Relaxed structures: P-4m2 AlInAs2(100) [zincblende (110)] on R-3m KNdS2(10-14)

3 cells of AlInAs2(100) on 2 of KNdS2(10-14), with [010] along [1-210]; the film is strained by +0.8% and −1.2% in the plane and +0.4% along its normal. The learned potential PET-MAD placed the film on the substrate, for up to three pairs of terminations. DFT then relaxed up to 6 Å on each side of the interface, with the rest of the substrate held and the rest of the film rigid, and the same atoms of each slab alone.

The interface (18 Al, 36 As, 18 In, 12 K, 12 Nd and 24 S atoms), relaxed in r2SCAN+rVV10:
120
Lattice="4.1721 0 0 0 17.4747 0 0 0 56" pbc="T T F"
S 0.002 1.05 7.246
S 0.002 9.787 7.246
K 2.09 7.376 7.304
K 2.09 16.113 7.304
Nd 2.086 2.894 7.504
S 0.001 4.919 7.544
Nd 2.086 11.632 7.504
S 0.001 13.656 7.544
S 2.085 3.065 10.314
S 2.085 11.803 10.314
K 4.171 0.676 10.428
Nd 4.17 5.086 10.414
K 4.171 9.413 10.428
Nd 4.17 13.823 10.414
S 2.082 7.044 10.573
S 2.082 15.781 10.573
S 0 5.183 13.348
S 0 13.92 13.348
K 2.086 2.761 13.505
Nd 2.086 7.129 13.505
K 2.086 11.498 13.505
Nd 2.086 15.867 13.505
S 0 0.339 13.662
S 0 9.076 13.662
S 2.086 7.175 16.362
S 2.086 15.912 16.362
Nd 0 0.384 16.52
K 0 4.753 16.52
Nd 0 9.122 16.52
K 0 13.49 16.52
S 2.086 2.331 16.677
S 2.086 11.068 16.677
S 0.003 9.188 19.336
S 0 0.463 19.42
Nd 2.089 11.098 19.527
K 2.088 15.455 19.505
Nd 2.086 2.453 19.575
K 2.088 6.889 19.714
S 0 4.401 19.808
S 0.004 13.113 19.863
S 2.093 10.841 22.246
S 2.085 2.488 22.447
K 4.151 17.467 22.531
Nd 0 4.393 22.69
Nd 0.008 12.665 22.717
S 2.09 6.455 23.069
K 0.006 8.827 23.292
S 2.095 14.297 23.787
Al 2.093 6.305 25.463
As 0.011 11.486 25.466
As 0.007 5.042 25.605
Al 2.097 12.86 25.631
As 0.019 17.22 25.577
Al 2.105 0.803 26.263
As 2.099 8.115 27.385
In 0.013 9.776 27.477
In 0.014 15.625 27.693
As 2.099 14.083 27.763
In 0.013 3.951 27.913
As 2.099 2.432 27.998
Al 2.098 6.982 29.682
As 0.014 11.286 29.697
As 0.012 5.656 29.845
Al 2.1 12.659 29.789
As 0.013 17.166 29.815
Al 2.099 0.972 29.923
As 2.099 2.384 31.878
In 0.011 3.966 31.876
As 2.099 8.209 31.878
In 0.011 9.79 31.876
As 2.099 14.034 31.878
In 0.011 15.615 31.876
Al 2.1 1.054 33.956
As 0.015 5.556 33.954
Al 2.1 6.879 33.956
As 0.015 11.381 33.954
Al 2.1 12.704 33.956
As 0.015 17.206 33.954
As 2.099 2.384 36.034
In 0.011 3.966 36.032
As 2.099 8.209 36.034
In 0.011 9.79 36.032
As 2.099 14.034 36.034
In 0.011 15.615 36.032
Al 2.1 1.054 38.112
As 0.015 5.556 38.11
Al 2.1 6.879 38.112
As 0.015 11.381 38.11
Al 2.1 12.704 38.112
As 0.015 17.206 38.11
As 2.099 2.384 40.19
In 0.011 3.966 40.188
As 2.099 8.209 40.19
In 0.011 9.79 40.188
As 2.099 14.034 40.19
In 0.011 15.615 40.188
Al 2.1 1.054 42.268
As 0.015 5.556 42.267
Al 2.1 6.879 42.268
As 0.015 11.381 42.267
Al 2.1 12.704 42.268
As 0.015 17.206 42.267
In 0.016 3.952 44.316
In 0.016 9.777 44.316
In 0.016 15.602 44.316
As 2.103 2.357 44.355
As 2.103 8.182 44.355
As 2.103 14.007 44.355
As 0.018 5.548 46.42
As 0.018 11.373 46.42
As 0.018 17.198 46.42
Al 2.104 1.051 46.488
Al 2.104 6.876 46.488
Al 2.104 12.701 46.488
In 0.013 3.533 48.035
In 0.013 9.358 48.035
In 0.013 15.182 48.035
As 2.101 2.163 48.682
As 2.101 7.988 48.682
As 2.101 13.813 48.682

The strained slab of P-4m2 AlInAs2(100) [zincblende (110)] alone (18 Al, 36 As and 18 In atoms), relaxed in r2SCAN+rVV10:
72
Lattice="4.1721 0 0 0 17.4747 0 0 0 38.4" pbc="T T F"
As 0.015 5.415 7.513
As 0.015 11.24 7.513
As 0.015 17.064 7.513
Al 2.1 0.655 8.277
Al 2.101 6.48 8.277
Al 2.101 12.305 8.277
In 0.016 4.008 9.765
In 0.016 9.833 9.766
In 0.016 15.658 9.766
As 2.102 2.422 9.95
As 2.102 8.247 9.951
As 2.102 14.071 9.951
As 0.016 5.531 11.941
As 0.016 11.356 11.941
As 0.016 17.181 11.941
Al 2.102 1.05 12.009
Al 2.102 6.875 12.009
Al 2.102 12.7 12.009
As 2.102 2.395 14.06
In 0.014 3.977 14.058
As 2.102 8.22 14.06
In 0.014 9.802 14.058
As 2.102 14.045 14.06
In 0.014 15.626 14.058
Al 2.103 1.065 16.139
As 0.018 5.568 16.137
Al 2.103 6.89 16.139
As 0.018 11.393 16.137
Al 2.103 12.715 16.139
As 0.018 17.218 16.137
As 2.102 2.395 18.216
In 0.014 3.977 18.215
As 2.102 8.22 18.216
In 0.014 9.802 18.215
As 2.102 14.045 18.216
In 0.014 15.626 18.215
Al 2.103 1.065 20.295
As 0.018 5.568 20.293
Al 2.103 6.89 20.295
As 0.018 11.393 20.293
Al 2.103 12.715 20.295
As 0.018 17.218 20.293
As 2.102 2.395 22.373
In 0.014 3.977 22.371
As 2.102 8.22 22.373
In 0.014 9.802 22.371
As 2.102 14.045 22.373
In 0.014 15.626 22.371
As 0.018 5.568 24.449
As 0.018 11.393 24.449
As 0.018 17.218 24.449
Al 2.103 1.065 24.451
Al 2.103 6.89 24.451
Al 2.103 12.715 24.451
As 2.106 2.369 26.538
In 0.019 3.963 26.498
As 2.106 8.193 26.538
In 0.019 9.788 26.498
As 2.106 14.018 26.538
In 0.019 15.613 26.498
As 0.021 5.559 28.603
As 0.021 11.384 28.603
As 0.021 17.209 28.603
Al 2.108 1.062 28.671
Al 2.108 6.887 28.671
Al 2.108 12.712 28.671
In 0.016 3.544 30.218
In 0.016 9.369 30.218
In 0.016 15.194 30.218
As 2.104 2.174 30.864
As 2.104 7.999 30.864
As 2.104 13.824 30.864

The interface (18 Al, 36 As, 18 In, 12 K, 12 Nd and 24 S atoms), relaxed in r2SCAN+rVV10:
120
Lattice="4.1721 0 0 0 17.4747 0 0 0 56" pbc="T T F"
S 0.002 1.05 7.275
K 2.09 7.376 7.333
S 0.002 9.787 7.275
K 2.09 16.113 7.333
Nd 2.086 2.894 7.533
Nd 2.086 11.632 7.533
S 0.001 4.919 7.573
S 0.001 13.656 7.573
S 2.085 3.065 10.343
S 2.085 11.803 10.343
Nd 4.17 5.086 10.443
Nd 4.17 13.823 10.443
K 4.171 0.676 10.457
K 4.171 9.413 10.457
S 2.082 7.044 10.602
S 2.082 15.781 10.602
S 0 5.183 13.377
S 0 13.92 13.377
K 2.086 2.761 13.534
Nd 2.086 7.129 13.534
K 2.086 11.498 13.534
Nd 2.086 15.867 13.534
S 0 0.339 13.691
S 0 9.076 13.691
S 2.086 7.175 16.391
S 2.086 15.912 16.391
Nd 0 0.384 16.549
K 0 4.753 16.549
Nd 0 9.122 16.549
K 0 13.49 16.549
S 2.086 2.331 16.706
S 2.086 11.068 16.706
S 0 0.477 19.378
S 0 9.214 19.451
K 2.086 15.548 19.459
Nd 2.086 2.403 19.551
K 2.086 6.764 19.623
Nd 2.086 11.174 19.637
S 0 4.389 19.732
S 0 13.077 19.747
S 2.085 2.429 22.338
S 2.086 15.264 22.422
K 4.172 0.126 22.634
Nd 4.171 4.299 22.582
K 4.169 8.723 22.56
Nd 4.172 13.498 22.572
S 2.086 11.437 22.681
S 2.085 6.25 23.036
As 4.171 15.25 25.408
As 4.171 3.772 25.503
In 2.085 5.382 25.536
As 0 9.452 25.513
In 2.086 10.94 25.497
In 2.085 16.626 25.997
As 2.086 12.764 27.459
As 2.085 1.193 27.569
Al 4.171 2.553 27.582
As 2.086 7.037 27.567
Al 0 14.091 27.59
Al 0 8.373 27.655
In 2.086 5.423 29.627
In 2.086 11.25 29.623
As 0 3.829 29.685
As 4.172 9.684 29.725
As 0 15.456 29.659
In 2.086 17.047 29.677
As 2.086 1.159 31.741
Al 4.171 2.482 31.743
As 2.086 6.984 31.741
Al 4.171 8.307 31.743
As 2.086 12.809 31.741
Al 4.171 14.132 31.743
As 4.17 3.812 33.821
In 2.083 5.393 33.819
As 4.17 9.637 33.821
In 2.083 11.218 33.819
As 4.17 15.462 33.821
In 2.083 17.043 33.819
As 2.086 1.159 35.897
Al 4.171 2.482 35.899
As 2.086 6.984 35.897
Al 4.171 8.307 35.899
As 2.086 12.809 35.897
Al 4.171 14.132 35.899
As 4.17 3.812 37.977
In 2.083 5.393 37.975
As 4.17 9.637 37.977
In 2.083 11.218 37.975
As 4.17 15.462 37.977
In 2.083 17.043 37.975
As 2.086 1.159 40.053
Al 4.171 2.482 40.055
As 2.086 6.984 40.053
Al 4.171 8.307 40.055
As 2.086 12.809 40.053
Al 4.171 14.132 40.055
As 4.17 3.812 42.133
In 2.083 5.393 42.131
As 4.17 9.637 42.133
In 2.083 11.218 42.131
As 4.17 15.462 42.133
In 2.083 17.043 42.131
As 2.087 1.128 44.24
Al 0 2.462 44.183
As 2.087 6.953 44.24
Al 0 8.287 44.183
As 2.087 12.778 44.24
Al 0 14.112 44.183
As 0.005 3.838 46.23
As 0.005 9.663 46.23
As 0.005 15.488 46.23
In 2.092 5.424 46.413
In 2.092 11.249 46.413
In 2.092 17.074 46.413
Al 4.168 2.084 47.909
Al 4.168 7.909 47.909
Al 4.168 13.734 47.909
As 2.084 1.018 48.657
As 2.084 6.843 48.657
As 2.084 12.668 48.657

The strained slab of P-4m2 AlInAs2(100) [zincblende (110)] alone (18 Al, 36 As and 18 In atoms), relaxed in r2SCAN+rVV10:
72
Lattice="4.1721 0 0 0 17.4747 0 0 0 38.4" pbc="T T F"
As 4.167 3.646 7.537
As 4.163 9.471 7.537
As 4.166 15.296 7.537
In 2.081 5.014 8.183
In 2.077 10.841 8.183
In 2.08 16.665 8.183
Al 4.17 2.537 9.731
Al 4.168 8.363 9.73
Al 4.167 14.188 9.73
As 2.083 1.211 9.793
As 2.081 7.035 9.794
As 2.081 12.86 9.794
As 4.171 3.843 11.861
In 2.085 5.437 11.896
As 4.17 9.667 11.86
In 2.085 11.262 11.896
As 4.17 15.493 11.86
In 2.085 17.088 11.896
As 2.082 1.215 13.947
Al 4.167 2.537 13.949
As 2.082 7.04 13.947
Al 4.167 8.362 13.949
As 2.082 12.864 13.947
Al 4.167 14.187 13.949
As 4.166 3.867 16.027
In 2.078 5.449 16.025
As 4.166 9.692 16.027
In 2.078 11.274 16.025
As 4.166 15.517 16.027
In 2.078 17.098 16.025
As 2.082 1.215 18.104
Al 4.167 2.537 18.105
As 2.082 7.04 18.104
Al 4.167 8.362 18.105
As 2.082 12.864 18.104
Al 4.167 14.187 18.105
As 4.166 3.867 20.183
In 2.078 5.449 20.181
As 4.166 9.692 20.183
In 2.078 11.274 20.181
As 4.166 15.517 20.183
In 2.078 17.098 20.181
As 2.082 1.215 22.26
Al 4.167 2.537 22.261
As 2.082 7.04 22.26
Al 4.167 8.362 22.261
As 2.082 12.864 22.26
Al 4.167 14.187 22.261
As 4.166 3.867 24.339
In 2.078 5.449 24.337
As 4.166 9.692 24.339
In 2.078 11.274 24.337
As 4.166 15.517 24.339
In 2.078 17.098 24.337
As 2.082 1.183 26.446
Al 4.167 2.518 26.389
As 2.082 7.008 26.446
Al 4.167 8.343 26.389
As 2.082 12.833 26.446
Al 4.167 14.168 26.389
As 0 3.893 28.436
As 0 9.718 28.436
As 0 15.543 28.436
In 2.087 5.479 28.619
In 2.087 11.304 28.619
In 2.087 17.129 28.619
Al 4.163 2.139 30.115
Al 4.163 7.964 30.115
Al 4.163 13.789 30.115
As 2.08 1.073 30.863
As 2.08 6.898 30.863
As 2.08 12.723 30.863
